Relaxed point defects in Ti2Hf5N8 (C2/m)

Each is one defect in a periodic cell, named by the atoms that it adds and removes. Nearby atoms may have rearranged, and its site needn't be the most stable one. Unless it was free, the lattice is the bulk crystal's, which may come from another functional.

One interstitial He atom (HeHf25N40Ti10), relaxed in r2SCAN with the lattice free:
76
Lattice="-7.2309 -3.1286 5.0916 9.0648 0.0046 5.1304 -5.4293 9.3857 -0.0082" pbc="T T T"
N -1.9 -0.002 1.346
N -1.807 3.127 1.274
N -4.461 4.76 1.344
N -4.46 7.751 1.347
N 0.969 1.63 1.356
N -1.913 6.256 1.361
Ti 1.789 0.003 2.419
Ti -3.643 3.125 2.408
Hf -0.892 1.509 2.545
Hf -6.32 4.641 2.528
Hf -6.32 7.874 2.535
Hf -0.892 4.742 2.553
Hf -0.893 7.771 2.554
Ti -3.571 -0.005 2.67
Ti 1.86 3.132 2.682
Ti -3.569 6.259 2.672
N -2.752 -1.632 3.732
N 0.117 0 3.742
N 2.68 1.494 3.745
N -2.751 1.633 3.733
N -5.299 3.127 3.719
N -2.751 4.624 3.736
N -8.193 4.778 3.708
N 2.681 4.765 3.748
N 0.119 6.258 3.745
N -2.751 7.892 3.737
N -5.406 -0.001 3.802
N 5.457 0.002 3.829
N 0.027 3.128 3.817
N -5.405 6.257 3.806
Hf -4.507 -1.565 5.09
Hf -7.221 -0.011 5.084
Hf 3.641 0.001 5.109
Hf -4.501 1.56 5.092
Hf 0.925 1.565 5.102
Hf 6.357 1.565 5.116
He -7.221 3.128 5.086
Hf -1.789 3.128 5.099
Hf -9.942 4.695 5.08
Hf -4.5 4.696 5.094
Hf 0.926 4.694 5.105
Hf -7.222 6.266 5.087
Hf 3.642 6.261 5.112
Hf -4.504 7.823 5.094
Hf 0.928 7.823 5.108
N 1.825 0.001 6.39
N -3.607 3.129 6.38
N -9.037 6.256 6.37
N 1.826 6.26 6.394
N -0.83 -1.633 6.46
N -3.697 -0.001 6.452
N -6.25 1.477 6.464
N 4.604 1.497 6.473
N -0.829 1.636 6.461
N 1.734 3.13 6.465
N -0.828 4.623 6.462
N -6.25 4.778 6.465
N -3.695 6.259 6.453
N -0.827 7.895 6.465
Ti -0.009 0.003 7.526
Ti -5.435 3.128 7.523
Ti -0.008 6.256 7.528
Hf -2.69 -1.51 7.65
Hf 2.741 -1.616 7.661
Hf -2.689 1.513 7.65
Hf 2.746 1.617 7.656
Hf -2.689 4.747 7.652
Ti 0.057 3.132 7.779
Ti -5.369 6.257 7.776
N -1.683 0.001 8.849
N 0.872 1.482 8.837
N -4.549 4.624 8.841
N 0.881 -1.493 8.85
N -1.771 3.131 8.922
N -1.681 6.26 8.85
Hf -0.878 1.564 10.208
